Relaxed point defects in Ga2MgGeN4 (Pmn21)

Each is one defect in a periodic cell, named by the atoms that it adds and removes. Nearby atoms may have rearranged, and its site needn't be the most stable one. Unless it was free, the lattice is the bulk crystal's, which may come from another functional.

N in place of one Mg atom (Ga16Ge8Mg7N33, charge +1), loosely relaxed in r2SCAN:
64
Lattice="6.4745 5.5063 -5.1785 6.4745 -5.5063 -5.1785 -6.4745 5.5063 -5.1785" pbc="T T T"
N 6.476 4.685 -13.486
Ga 4.85 3.731 -12.914
Ga 8.102 3.729 -12.916
N 6.477 0.995 -11.106
N 1.897 3.572 -11.07
N 4.818 3.656 -10.966
N 8.143 3.655 -10.968
N 1.715 9.126 -10.997
N 3.24 0.82 -10.868
N 9.716 0.825 -10.87
N 3.254 6.334 -10.895
Ga 4.858 1.811 -10.352
Ga 8.097 1.812 -10.352
Ga 1.61 1.851 -10.383
Ge 3.272 4.521 -10.368
Mg 6.48 4.62 -10.354
Ga 1.73 7.343 -10.274
N 0 5.029 -10.141
N -0.002 4.971 -8.775
N 3.252 -1.044 -8.501
N 9.701 -1.041 -8.503
N 3.267 4.478 -8.486
N -1.507 1.847 -8.43
N 1.509 1.847 -8.431
N -1.562 7.414 -8.364
N 1.562 7.411 -8.366
N 6.476 -0.894 -8.304
N 4.995 1.8 -8.347
N 7.957 1.801 -8.347
N 6.476 4.66 -8.279
Mg 3.244 0.885 -7.808
Mg 9.707 0.885 -7.807
Ge 0.002 0.968 -7.771
Ga -1.716 3.621 -7.816
Ga 1.717 3.622 -7.82
Ga 4.89 3.654 -7.763
Ga 8.062 3.654 -7.763
Mg 3.264 6.424 -7.761
Ge -0.001 6.625 -7.785
Ga 4.86 -1.855 -7.744
Ga 8.093 -1.856 -7.747
Ge 6.476 0.845 -7.726
N 6.476 -4.476 -5.902
N 4.602 -1.918 -5.88
N 0.002 1.041 -5.907
N -1.7 3.669 -5.887
N 1.705 3.673 -5.889
N 4.764 3.622 -5.819
N 3.224 0.83 -5.717
N 6.47 0.796 -5.575
Ga 4.87 -3.653 -5.204
Ge 3.21 -0.981 -5.188
Ga -1.603 1.832 -5.194
Ga 1.607 1.834 -5.196
Ge -3.232 4.535 -5.185
Ge 3.238 4.538 -5.187
Mg 0.002 4.582 -5.198
Mg 6.477 4.601 -5.205
Ga 4.747 1.84 -5.095
N 3.211 -1.026 -3.306
N -1.51 1.834 -3.258
N 1.511 1.834 -3.262
Mg 3.211 0.92 -2.58
Ge 0.002 0.966 -2.594

N in place of one Mg atom (Ga16Ge8Mg7N33, charge +3), loosely relaxed in r2SCAN:
64
Lattice="6.4745 5.5063 -5.1785 6.4745 -5.5063 -5.1785 -6.4745 5.5063 -5.1785" pbc="T T T"
N 6.497 4.671 -13.45
Ga 8.113 3.677 -12.954
Ga 4.857 3.727 -12.915
N 6.476 0.988 -11.16
N 1.777 3.631 -11.019
N 4.8 3.631 -10.979
N 8.283 3.619 -11.004
N 1.701 9.074 -10.981
N 9.759 0.891 -10.87
N 3.251 6.308 -10.879
N 3.22 0.792 -10.842
Ga 4.838 1.794 -10.374
Ga 8.104 1.792 -10.352
Ga 1.623 1.867 -10.377
Ge 3.245 4.493 -10.377
Mg 6.499 4.586 -10.391
Mg 0.025 10.096 -10.359
Ga 1.692 7.255 -10.311
N -0.394 4.869 -8.918
N 3.278 -1.097 -8.476
N 9.719 -1.035 -8.495
N 3.292 4.473 -8.489
N 6.519 -0.885 -8.377
N -1.513 1.828 -8.404
N 1.508 1.822 -8.419
N 4.962 1.803 -8.384
N 7.943 1.795 -8.356
N 1.518 7.335 -8.412
N -1.588 7.403 -8.408
N 6.487 4.673 -8.307
Ga 4.948 -1.803 -7.821
Mg 3.236 0.84 -7.834
Ge 6.438 0.848 -7.816
Mg 9.698 0.882 -7.782
Ga -1.74 3.613 -7.812
Ga 4.925 3.662 -7.788
Mg 3.251 6.41 -7.776
Ge -0.046 6.596 -7.839
Ga 8.117 -1.846 -7.727
Ge 0.005 0.959 -7.728
Ga 1.916 3.49 -7.722
Ga 8.029 3.64 -7.742
Mg -3.279 6.431 -7.722
N 6.485 -4.469 -5.888
N -0.012 1.038 -5.87
N -1.708 3.654 -5.886
N 1.75 3.694 -5.857
N 4.782 3.654 -5.836
N 5.012 -1.452 -5.678
N 6.294 0.649 -5.719
N 3.164 0.875 -5.729
Mg 0.009 4.577 -5.255
Ga -1.627 1.826 -5.168
Ge -3.238 4.499 -5.184
Ge 3.275 4.579 -5.167
Ga 4.933 -3.714 -5.128
Ge 3.152 -0.864 -5.109
N 5.893 -0.538 -5.052
Ga 1.564 1.864 -5.147
Ga 4.679 1.894 -5.133
N 3.164 -1.024 -3.273
N 1.508 1.845 -3.229
N -1.518 1.865 -3.191
Ge 0.004 0.965 -2.584

N in place of one Mg atom (Ga16Ge8Mg7N33, charge -1), loosely relaxed in r2SCAN:
64
Lattice="6.4745 5.5063 -5.1785 6.4745 -5.5063 -5.1785 -6.4745 5.5063 -5.1785" pbc="T T T"
N 6.48 4.668 -13.488
Ga 4.864 3.665 -12.953
Ga 8.08 3.654 -12.957
N 6.484 1.065 -11.073
N 1.844 3.576 -11.061
N 4.797 3.67 -11.007
N 8.179 3.657 -11.011
N 1.734 9.147 -10.973
N 3.248 0.807 -10.868
N 9.745 0.871 -10.902
N 3.247 6.324 -10.887
Ga 4.852 1.841 -10.375
Ga 8.107 1.832 -10.368
Ga 1.634 1.854 -10.359
Ge 3.235 4.509 -10.373
Mg 6.475 4.602 -10.377
Ga 1.615 7.278 -10.37
N 9.722 -1.034 -8.491
N 3.245 4.455 -8.489
N 3.255 -1.064 -8.444
N 6.494 -0.836 -8.365
N -1.518 1.847 -8.416
N 1.519 1.827 -8.41
N 4.951 1.835 -8.439
N 8.009 1.841 -8.437
N -1.522 7.337 -8.405
N 1.505 7.327 -8.42
N 6.472 4.656 -8.287
N -0.022 4.62 -8.083
Ga 4.931 -1.815 -7.808
Mg 3.239 0.901 -7.807
Mg 9.711 0.896 -7.797
Ge 0.004 0.963 -7.766
Ge 6.48 0.961 -7.805
Ga 4.855 3.648 -7.752
Ga -1.638 3.676 -7.759
Ga 1.61 3.668 -7.804
Ge -0.012 6.44 -7.774
Mg 3.232 6.395 -7.811
Ga 8.087 -1.822 -7.746
Ga 8.074 3.651 -7.739
N 6.477 1.212 -6.005
N 6.492 -4.485 -5.887
N -0.006 1.045 -5.889
N -1.739 3.629 -5.8
N 4.749 3.632 -5.811
N 1.749 3.676 -5.833
N 4.772 -1.7 -5.744
N 3.187 0.853 -5.724
Mg 0.004 4.602 -5.302
Ga 4.906 -3.682 -5.173
Ga 4.858 1.718 -5.17
Ga -1.637 1.814 -5.169
Ga 1.614 1.865 -5.182
Ge -3.232 4.523 -5.155
Ge 3.26 4.543 -5.181
Mg 6.473 4.56 -5.216
Ge 3.154 -0.909 -5.138
N 5.685 -0.8 -5.139
N 3.203 -1.034 -3.277
N -1.513 1.841 -3.205
N 1.507 1.84 -3.241
Mg 3.227 0.917 -2.591
Ge 0.01 0.952 -2.581

N in place of one Mg atom (Ga16Ge8Mg7N33, charge -3), loosely relaxed in r2SCAN:
64
Lattice="6.4745 5.5063 -5.1785 6.4745 -5.5063 -5.1785 -6.4745 5.5063 -5.1785" pbc="T T T"
N 6.506 4.659 -13.438
Ga 4.869 3.673 -12.936
Ga 8.156 3.684 -12.939
N 6.502 1.193 -11.044
N 1.806 3.615 -11.03
N 4.785 3.687 -10.995
N 8.257 3.689 -10.992
N 9.715 0.795 -10.898
N 3.243 6.326 -10.899
N 1.738 9.139 -10.927
N 3.266 0.856 -10.822
Ga 1.593 1.861 -10.372
Ge 3.228 4.528 -10.368
Mg 6.494 4.591 -10.4
Ga 1.624 7.283 -10.361
Ga 4.861 1.868 -10.326
Ga 8.156 1.863 -10.337
Mg 0.019 9.987 -10.329
N 3.29 -1.037 -8.479
N 9.718 -1.04 -8.455
N 6.508 -0.777 -8.487
N -1.508 1.798 -8.471
N 3.257 4.469 -8.484
N 1.515 1.851 -8.417
N 4.957 1.855 -8.397
N 8.027 1.873 -8.409
N -1.504 7.348 -8.412
N 1.544 7.363 -8.403
N 6.452 4.635 -8.322
Ga -1.589 3.773 -8.164
Ga 4.97 -1.839 -7.835
Mg 3.239 0.905 -7.812
Mg 9.728 0.919 -7.798
Ge 0.003 0.977 -7.77
Ge 6.495 0.964 -7.784
Ga 1.636 3.686 -7.778
N 0.059 4.695 -7.824
Mg 3.262 6.416 -7.801
Ga 8.015 -1.775 -7.727
Ga 4.859 3.665 -7.733
Ga 8.043 3.675 -7.675
Mg -3.259 6.525 -7.695
Ge 0.026 6.502 -7.738
N 5.199 -2.178 -6.026
N 6.501 1.202 -5.978
N 6.578 -4.668 -5.907
N -0.003 1.036 -5.899
N -1.759 3.627 -5.912
N 4.753 3.637 -5.788
N 1.757 3.662 -5.814
N 3.141 0.943 -5.731
Mg -0.016 4.644 -5.506
Ga 4.943 -3.832 -5.247
Ga 4.867 1.715 -5.195
Ga -1.635 1.851 -5.225
Ga 1.578 1.896 -5.157
Ge -3.197 4.529 -5.198
Ge 3.241 4.512 -5.148
N 4.854 -1.24 -4.983
Ge 3.121 -0.782 -5.008
N -1.492 1.802 -3.282
N 1.489 1.883 -3.218
N 3.059 -0.876 -3.131
Ge 0.014 0.928 -2.595

N in place of one Mg atom (Ga16Ge8Mg7N33, charge +2, atomic moments summing to 0.8 μB), loosely relaxed in r2SCAN:
64
Lattice="6.4745 5.5063 -5.1785 6.4745 -5.5063 -5.1785 -6.4745 5.5063 -5.1785" pbc="T T T"
N 6.49 4.665 -13.453
Ga 4.852 3.703 -12.936
Ga 8.104 3.666 -12.941
N 6.478 0.994 -11.141
N 1.796 3.621 -11.035
N 4.793 3.627 -10.988
N 8.295 3.627 -10.991
N 1.691 9.07 -10.971
N 9.766 0.897 -10.869
N 3.252 6.32 -10.897
N 3.219 0.79 -10.844
Ga 1.618 1.845 -10.373
Ga 4.846 1.789 -10.361
Ge 3.261 4.516 -10.374
Mg 6.508 4.589 -10.396
Ga 8.105 1.796 -10.347
Ga 1.655 7.229 -10.316
N -0.178 4.759 -8.769
N 3.269 -1.077 -8.452
N 9.709 -1.043 -8.519
N 3.256 4.476 -8.5
N -1.521 1.844 -8.403
N 1.485 1.843 -8.429
N 4.967 1.798 -8.373
N 7.941 1.8 -8.352
N 1.51 7.333 -8.404
N -1.581 7.381 -8.402
N 6.507 -0.88 -8.341
N 6.465 4.664 -8.305
Ga 1.657 3.652 -7.88
Ga 4.934 -1.799 -7.767
Ga 8.109 -1.848 -7.753
Mg 3.207 0.893 -7.825
Ge 6.445 0.852 -7.764
Mg 9.704 0.886 -7.806
Ga -1.7 3.65 -7.806
Ga 4.873 3.657 -7.785
Mg 3.247 6.414 -7.78
Ge -0.049 6.545 -7.835
Ge -0.007 0.961 -7.746
Ga 8.034 3.648 -7.741
N 6.483 -4.468 -5.904
N -0.018 1.04 -5.88
N -1.709 3.665 -5.868
N 1.71 3.721 -5.92
N 4.773 3.638 -5.836
N 6.324 0.667 -5.68
N 3.172 0.877 -5.732
N 5.016 -1.504 -5.626
Ga -1.631 1.837 -5.17
Ga 1.575 1.888 -5.198
Ge -3.245 4.492 -5.165
Mg 0 4.588 -5.218
Ge 3.253 4.563 -5.207
Mg 6.479 4.594 -5.19
Ga 4.941 -3.657 -5.138
Ge 3.197 -0.861 -5.104
N 6.1 -0.67 -5.056
Ga 4.725 1.85 -5.139
N 3.174 -1.025 -3.262
N 1.501 1.849 -3.258
N -1.523 1.875 -3.193
Mg 3.19 0.925 -2.561
Ge 0 0.962 -2.601

N in place of one Mg atom (Ga16Ge8Mg7N33, charge +4, atomic moments summing to 0.7 μB), loosely relaxed in r2SCAN:
64
Lattice="6.4745 5.5063 -5.1785 6.4745 -5.5063 -5.1785 -6.4745 5.5063 -5.1785" pbc="T T T"
N 6.492 4.672 -13.444
Ga 8.11 3.679 -12.951
Ga 4.856 3.723 -12.938
N 6.469 0.999 -11.158
N 1.922 3.549 -11.082
N 4.755 3.621 -10.992
N 8.274 3.619 -11.003
N 1.692 9.082 -10.983
N 9.755 0.898 -10.861
N 3.245 6.332 -10.88
N 3.22 0.792 -10.847
Ga 4.838 1.782 -10.363
Mg 6.496 4.582 -10.398
Mg 0.014 10.093 -10.356
Ga 1.621 1.775 -10.343
Ga 8.097 1.795 -10.346
Ge 3.308 4.567 -10.321
Ga 1.678 7.275 -10.306
N -0.366 4.853 -8.923
N 3.273 -1.092 -8.477
N 9.718 -1.029 -8.499
N 3.283 4.486 -8.465
N 6.513 -0.882 -8.365
N -1.515 1.831 -8.4
N 1.502 1.826 -8.414
N 4.956 1.804 -8.383
N 7.938 1.799 -8.353
N 1.516 7.341 -8.409
N -1.587 7.397 -8.411
N 6.479 4.674 -8.313
Ga 4.934 -1.802 -7.815
Ga 8.106 -1.844 -7.835
Mg 3.235 0.839 -7.821
Ge 6.435 0.858 -7.812
Mg 9.695 0.894 -7.79
Ga -1.735 3.615 -7.812
Ga 4.928 3.658 -7.775
Mg 3.246 6.433 -7.758
Ge -0.043 6.595 -7.838
Ge -0.007 0.959 -7.722
Ga 1.903 3.493 -7.706
Ga 8.028 3.644 -7.745
Mg -3.271 6.417 -7.733
N 6.479 -4.46 -5.888
N -0.018 1.036 -5.864
N -1.71 3.665 -5.886
N 1.745 3.694 -5.846
N 4.777 3.653 -5.833
N 5.017 -1.459 -5.682
N 6.306 0.64 -5.726
N 3.167 0.869 -5.727
Mg 0.003 4.586 -5.258
Ga -1.618 1.85 -5.161
Ga 1.566 1.853 -5.154
Ge -3.244 4.49 -5.182
Ge 3.275 4.585 -5.176
Ga 4.924 -3.709 -5.121
Ge 3.145 -0.869 -5.107
N 5.889 -0.539 -5.057
Ga 4.678 1.891 -5.134
N 3.168 -1.03 -3.275
N 1.512 1.837 -3.23
N -1.518 1.869 -3.189
Ge -0.001 0.962 -2.587

N in place of one Mg atom (Ga16Ge8Mg7N33, charge -2, atomic moments summing to 0.7 μB), loosely relaxed in r2SCAN:
64
Lattice="6.4745 5.5063 -5.1785 6.4745 -5.5063 -5.1785 -6.4745 5.5063 -5.1785" pbc="T T T"
N 6.51 4.659 -13.434
Ga 4.867 3.681 -12.935
Ga 8.154 3.682 -12.939
N 6.517 1.197 -11.048
N 1.777 3.615 -11.033
N 4.769 3.685 -10.997
N 8.281 3.711 -10.988
N 9.738 0.823 -10.901
N 3.236 6.324 -10.893
N 1.738 9.13 -10.945
N 3.279 0.848 -10.829
Ga 1.624 1.854 -10.367
Ge 3.211 4.525 -10.37
Mg 6.487 4.589 -10.409
Ga 1.61 7.274 -10.36
Ga 4.873 1.869 -10.327
Ga 8.166 1.877 -10.332
Mg 0.038 9.999 -10.329
N 3.286 -1.034 -8.485
N 9.719 -1.032 -8.467
N 6.501 -0.793 -8.456
N 3.249 4.465 -8.489
N -1.501 1.784 -8.448
N 1.518 1.852 -8.415
N 4.964 1.857 -8.397
N 8.022 1.864 -8.402
N -1.504 7.36 -8.415
N 1.544 7.365 -8.403
N 6.459 4.64 -8.332
Ga -1.603 3.732 -8.063
Ga 4.952 -1.837 -7.885
N 0.036 4.698 -7.877
Mg 3.244 0.916 -7.822
Mg 9.722 0.914 -7.785
Ge 0.019 0.97 -7.754
Ge 6.489 0.961 -7.768
Ga 1.623 3.693 -7.786
Mg 3.256 6.408 -7.811
Ga 8.04 -1.781 -7.74
Ga 4.859 3.674 -7.75
Ga 8.043 3.672 -7.692
Mg -3.246 6.521 -7.698
Ge 0.024 6.505 -7.744
N 5.091 -2.199 -6.016
N 6.599 -4.654 -5.912
N 0.007 1.04 -5.888
N 6.474 1.153 -5.948
N -1.755 3.622 -5.906
N 1.756 3.686 -5.82
N 4.763 3.677 -5.802
N 3.169 0.976 -5.736
Mg -0.015 4.655 -5.488
Ga 4.98 -3.9 -5.199
Ga -1.637 1.836 -5.221
Ga 4.872 1.802 -5.193
Ga 1.58 1.918 -5.161
Ge -3.205 4.525 -5.205
Ge 3.243 4.534 -5.157
N 4.814 -1.369 -4.988
Ge 3.102 -0.72 -5.015
N -1.491 1.805 -3.271
N 3.086 -0.895 -3.157
N 1.502 1.879 -3.225
Ge 0.025 0.927 -2.604

N in place of one Ga atom (Ga15Ge8Mg8N33, charge +2), loosely relaxed in r2SCAN:
64
Lattice="6.4745 5.5063 -5.1785 6.4745 -5.5063 -5.1785 -6.4745 5.5063 -5.1785" pbc="T T T"
N 6.474 4.658 -13.505
Ga 4.855 3.652 -12.958
Ga 8.098 3.668 -12.932
N 6.532 1.025 -11.068
N 4.738 3.632 -10.999
N 8.183 3.677 -10.986
N 1.765 9.154 -11
N 9.739 0.827 -10.889
N 3.371 0.77 -10.847
N 1.569 3.319 -10.846
N 3.199 6.237 -10.842
Ga 4.88 1.776 -10.363
Ga 8.108 1.847 -10.35
Mg 6.474 4.597 -10.35
Mg 0.093 10.141 -10.39
Ge 3.276 4.457 -10.266
Ga 1.625 7.347 -10.331
N 1.064 2.209 -10.217
N 1.288 2.019 -8.887
N 3.231 -1.06 -8.477
N 9.682 -1.056 -8.443
N -1.582 1.854 -8.389
N 5.01 1.893 -8.407
N 8.007 1.861 -8.408
N 3.256 4.443 -8.428
N -1.513 7.347 -8.423
N 1.532 7.349 -8.395
N 6.49 -0.842 -8.256
N -0.024 4.684 -8.31
N 6.499 4.735 -8.177
Mg 3.257 0.928 -8.03
Ga 8.057 -1.882 -7.82
Ga 4.846 -1.812 -7.767
Ge -0.107 0.918 -7.826
Ge 6.496 0.985 -7.756
Ga 8.135 3.682 -7.754
Ga 1.589 3.791 -7.776
Mg 3.26 6.426 -7.796
Ge 0.006 6.493 -7.755
Mg 9.665 0.879 -7.745
Ga -1.637 3.702 -7.741
Ga 4.898 3.681 -7.704
Mg -3.204 6.414 -7.687
N 0.045 1.032 -5.969
N 6.491 1.051 -5.888
N 1.734 3.65 -5.857
N 4.727 -1.835 -5.826
N 3.245 0.869 -5.847
N -1.697 3.575 -5.808
N 4.797 3.714 -5.769
N 6.704 -4.155 -5.693
Ge 3.214 -0.91 -5.202
Mg 6.369 -0.838 -5.193
Ga -1.61 1.779 -5.183
Ga 1.668 1.821 -5.234
Ga 4.852 1.848 -5.194
Ge -3.189 4.537 -5.181
Ge 3.245 4.537 -5.159
Mg -0.006 4.588 -5.203
Ga 4.721 -3.596 -5.113
N 3.246 -1 -3.327
N 1.587 1.836 -3.279
N -1.466 1.844 -3.199
Ge 0.087 1.04 -2.61

N in place of one Ga atom (Ga15Ge8Mg8N33, charge -2), loosely relaxed in r2SCAN:
64
Lattice="6.4745 5.5063 -5.1785 6.4745 -5.5063 -5.1785 -6.4745 5.5063 -5.1785" pbc="T T T"
N 6.477 4.678 -13.514
Ga 4.89 3.679 -12.944
Ga 8.08 3.691 -12.95
N 1.63 3.57 -11.151
N 6.537 1.048 -11.062
N 4.776 3.621 -10.995
N 8.171 3.687 -10.987
N 1.747 9.139 -10.983
N 3.406 0.743 -10.94
N 9.779 0.87 -10.884
N 3.178 6.24 -10.879
Ga 4.853 1.778 -10.37
Ga 8.146 1.841 -10.36
N 0.797 2.588 -10.403
Ge 3.186 4.396 -10.385
Mg 0.127 10.285 -10.422
Mg 6.45 4.554 -10.287
Ga 1.619 7.306 -10.348
N 3.228 -1.061 -8.498
N 9.735 -1.024 -8.458
N 3.215 4.421 -8.504
N -1.509 1.832 -8.415
N 8.006 1.844 -8.404
N 5 1.87 -8.404
N 1.527 7.347 -8.396
N -1.499 7.363 -8.406
N 6.439 -0.831 -8.337
N -0.016 4.683 -8.295
N 6.48 4.711 -8.188
Ga 8.073 -1.862 -7.901
Mg 3.267 0.896 -7.878
Ga 4.833 -1.829 -7.778
Mg 9.722 0.904 -7.776
Ge 6.486 0.954 -7.756
Ga -1.615 3.661 -7.762
Ga 1.579 3.658 -7.769
Mg 3.239 6.378 -7.796
Ge -0.022 0.944 -7.685
N 1.554 1.805 -7.708
Ga 4.855 3.681 -7.739
Ga 8.102 3.675 -7.738
Ge 0.004 6.475 -7.749
N 6.682 -4.188 -5.906
N 4.683 -1.821 -5.852
N 6.479 1.007 -5.881
N -0.117 0.918 -5.803
N -1.71 3.553 -5.821
N 4.817 3.725 -5.789
N 1.74 3.782 -5.783
N 3.327 0.839 -5.718
Ga 1.624 1.83 -5.481
Ga 4.928 -3.605 -5.185
Mg 6.432 -0.994 -5.209
Ge 3.224 -0.927 -5.173
Ga 4.88 1.854 -5.17
Ge -3.191 4.544 -5.202
Mg -0.026 4.601 -5.234
Ge 3.27 4.581 -5.153
Ga -1.679 1.746 -5.149
N 1.544 1.85 -3.413
N 3.233 -1.04 -3.297
N -1.536 1.842 -3.212
Mg 3.216 0.938 -2.59
Ge 0.07 1.064 -2.626

N in place of one Ga atom (Ga15Ge8Mg8N33, charge -4), loosely relaxed in r2SCAN:
64
Lattice="6.4745 5.5063 -5.1785 6.4745 -5.5063 -5.1785 -6.4745 5.5063 -5.1785" pbc="T T T"
N 6.466 4.632 -13.469
Ga 8.102 3.669 -12.958
Ga 4.838 3.674 -12.947
N 1.708 3.896 -11.08
N 3.408 0.743 -10.983
N 6.509 1.114 -11.03
N 4.759 3.635 -11.013
N 8.216 3.664 -11.013
N 3.242 6.379 -10.957
N 1.741 9.141 -10.985
N 9.764 0.9 -10.801
Ga 4.803 1.803 -10.356
Mg 6.475 4.513 -10.381
Ge 3.275 4.582 -10.399
Ga 1.643 7.31 -10.359
Ga 8.152 1.833 -10.341
Mg -0.03 4.621 -10.314
N 1.121 2.975 -10.016
N 3.241 -1.065 -8.498
N 9.709 -1.036 -8.469
N 3.279 4.5 -8.527
N 4.967 1.835 -8.397
N 7.992 1.831 -8.388
N -1.45 1.857 -8.402
N 6.488 4.588 -8.36
N 1.527 7.332 -8.398
N -1.528 7.376 -8.4
N 6.454 -0.837 -8.349
Ga 1.555 3.536 -8.189
N -0.095 4.759 -8.229
Mg 9.747 0.921 -7.878
Ga 8.072 -1.899 -7.805
Ga 4.867 -1.848 -7.789
Mg 3.28 0.858 -7.807
Ge 6.478 0.941 -7.757
Ga 4.86 3.677 -7.757
Ge -0.011 0.912 -7.658
Ga -1.61 3.684 -7.732
Ga 8.072 3.66 -7.748
Mg 3.261 6.39 -7.694
Ge -0.024 6.509 -7.712
N 1.574 1.736 -7.609
N 4.757 -1.803 -5.854
N 6.471 1.061 -5.882
N 1.725 3.78 -5.851
N -0.136 0.906 -5.781
N -1.7 3.612 -5.805
N 4.74 3.634 -5.811
N 3.315 0.796 -5.667
Ga 1.611 1.862 -5.49
Mg 0.01 4.629 -5.276
Ga 5.22 -3.557 -5.165
Ge 3.255 -0.975 -5.165
Ga -1.658 1.815 -5.156
Ga 4.843 1.83 -5.16
Ge -3.207 4.566 -5.205
Ge 3.224 4.58 -5.186
Mg 6.49 4.58 -5.198
N 1.478 1.823 -3.369
N 3.221 -1.08 -3.293
N -1.562 1.847 -3.249
Ge -0.018 0.92 -2.646
Mg 3.177 0.919 -2.616
N -0.212 0.768 -0.895

N in place of one Ga atom (Ga15Ge8Mg8N33, charge -6), loosely relaxed in r2SCAN:
64
Lattice="6.4745 5.5063 -5.1785 6.4745 -5.5063 -5.1785 -6.4745 5.5063 -5.1785" pbc="T T T"
N 6.45 4.597 -13.445
Ga 4.808 3.633 -12.947
Ga 8.072 3.662 -12.913
Mg 3.108 6.18 -12.793
N 6.501 1.14 -11.064
N 4.614 3.632 -11.021
N 8.208 3.678 -10.969
N 1.731 9.141 -10.979
N 3.44 0.679 -10.931
N 9.704 0.889 -10.94
N 3.248 6.393 -10.68
Ge 2.944 4.447 -10.388
Mg 0.182 4.487 -10.41
Mg 0.039 10.117 -10.355
Ga 4.802 1.804 -10.3
Ga 8.13 1.824 -10.328
Mg 6.376 4.489 -10.348
Ga 1.609 7.306 -10.325
N 1.659 3.262 -9.905
N 9.816 -1.093 -8.683
N 6.282 -0.855 -8.614
N 3.217 -1.118 -8.468
N -1.564 1.75 -8.386
N 5.081 1.785 -8.361
N 8.046 1.831 -8.401
N 3.408 4.518 -8.359
N -1.561 7.326 -8.389
N 1.477 7.343 -8.373
N 6.55 4.631 -8.313
N -0.086 4.672 -8.162
Ga 8.031 -1.82 -8.121
Ga 1.694 3.542 -8.031
Mg 3.319 0.858 -7.861
Ga 4.88 -1.843 -7.77
Ga -1.638 3.596 -7.76
Ga 4.942 3.624 -7.767
Mg 3.255 6.412 -7.844
Ge 6.669 0.737 -7.656
Ge -0.053 0.884 -7.661
Ga 8.101 3.633 -7.75
Ge -0.048 6.465 -7.739
N 1.558 1.657 -7.62
N 8.084 -0.612 -6.739
N 6.358 -4.6 -5.921
N 4.794 -1.847 -5.803
N -0.146 0.879 -5.771
N 6.418 1.073 -5.794
N -1.726 3.527 -5.833
N 4.823 3.629 -5.835
N 1.734 3.719 -5.849
N 3.323 0.787 -5.696
Ga 1.606 1.781 -5.503
Mg -0.04 4.625 -5.461
Ge 3.287 4.557 -5.326
Ga 4.905 -3.717 -5.188
Ge 3.281 -0.968 -5.152
Ge -3.188 4.498 -5.181
Ga -1.638 1.778 -5.07
Ga 4.832 1.838 -5.149
N 3.239 -1.064 -3.285
N 1.512 1.804 -3.348
N -1.489 1.852 -3.165
Ge 0.026 0.942 -2.539
Mg 3.182 0.907 -2.55

N in place of one Ga atom (Ga15Ge8Mg8N33, charge +3, atomic moments summing to 0.7 μB), loosely relaxed in r2SCAN:
64
Lattice="6.4745 5.5063 -5.1785 6.4745 -5.5063 -5.1785 -6.4745 5.5063 -5.1785" pbc="T T T"
N 6.469 4.658 -13.503
Ga 4.851 3.66 -12.957
Ga 8.08 3.669 -12.927
N 6.513 1.017 -11.067
N 3.516 0.694 -10.972
N 4.733 3.649 -10.996
N 8.175 3.674 -10.986
N 1.738 9.159 -10.997
N 9.73 0.826 -10.883
N 1.59 3.307 -10.853
N 3.195 6.255 -10.852
Mg 6.477 4.617 -10.351
Mg 0.061 10.134 -10.384
Ga 4.942 1.846 -10.327
Ga 8.106 1.847 -10.347
Ge 3.275 4.483 -10.261
Ga 1.612 7.338 -10.328
N 1.103 2.187 -10.229
N 1.338 1.988 -8.895
N 3.217 -1.018 -8.47
N 9.678 -1.056 -8.441
N -1.568 1.856 -8.397
N 4.982 1.885 -8.396
N 7.99 1.863 -8.407
N 3.254 4.455 -8.429
N -1.5 7.355 -8.419
N 1.533 7.354 -8.393
N 6.484 -0.839 -8.252
N -0.019 4.681 -8.317
N 6.491 4.738 -8.179
Mg 3.26 0.935 -7.883
Ga 8.054 -1.874 -7.816
Ga 4.845 -1.806 -7.767
Ge -0.101 0.916 -7.828
Mg 9.665 0.885 -7.759
Ge 6.49 0.982 -7.751
Ga -1.628 3.699 -7.757
Ga 8.12 3.681 -7.759
Ga 1.594 3.79 -7.778
Mg 3.255 6.43 -7.787
Ge 0.01 6.491 -7.761
Ga 4.889 3.691 -7.702
N 0.037 1.048 -5.972
N 6.483 1.051 -5.887
N 1.733 3.647 -5.861
N 4.724 -1.839 -5.831
N 3.243 0.861 -5.781
N -1.7 3.603 -5.813
N 4.784 3.709 -5.772
N 6.725 -4.173 -5.7
Ge 3.209 -0.933 -5.191
Mg 6.369 -0.844 -5.201
Ga -1.615 1.782 -5.186
Ga 1.653 1.829 -5.226
Ga 4.859 1.855 -5.185
Ge -3.213 4.454 -5.151
Ge 3.238 4.536 -5.157
Mg 0.009 4.582 -5.193
Ga 4.719 -3.598 -5.117
N 3.243 -1.024 -3.32
N 1.564 1.845 -3.275
N -1.482 1.855 -3.206
Mg 3.264 0.911 -2.654
Ge 0.069 1.044 -2.612
